Relaxed surfaces of Sc5Bi4Se (I4/mmm)

Miller indices refer to the conventional cell with roughly a = 4.2 Å, c = 29.6 Å. A slab's termination, or an adsorbate's site, needn't be the most stable one. Unless it was free, the lattice is the bulk crystal's, which may come from another functional.

A (001) slab with Bi2Sc3Se beyond the crystal's formula (6 Bi, 8 Sc and 2 Se atoms), relaxed in r2SCAN+rVV10:
16
Lattice="4.1674 0 0 0 4.1674 0 0 0 35.411" pbc="T T F"
Bi 0 0 7.291
Sc 2.084 2.084 7.794
Sc 0 0 10.302
Se 2.084 2.084 10.415
Sc 2.084 2.084 13.137
Bi 0 0 13.24
Sc 0 0 16.239
Bi 2.084 2.084 16.174
Bi 0 0 19.237
Sc 2.084 2.084 19.172
Bi 2.084 2.084 22.171
Sc 0 0 22.274
Se 0 0 24.996
Sc 2.084 2.084 25.109
Sc 0 0 27.617
Bi 2.084 2.084 28.12

A (001) slab with ScSe beyond the crystal's formula (4 Bi, 6 Sc and 2 Se atoms), relaxed in r2SCAN+rVV10:
12
Lattice="4.1674 0 0 0 4.1674 0 0 0 29.5834" pbc="T T F"
Se 2.084 2.084 7.325
Sc 0 0 7.613
Sc 2.084 2.084 10.092
Bi 0 0 10.429
Bi 2.084 2.084 13.181
Sc 0 0 13.428
Sc 2.084 2.084 16.156
Bi 0 0 16.403
Bi 2.084 2.084 19.155
Sc 0 0 19.491
Sc 2.084 2.084 21.971
Se 0 0 22.259
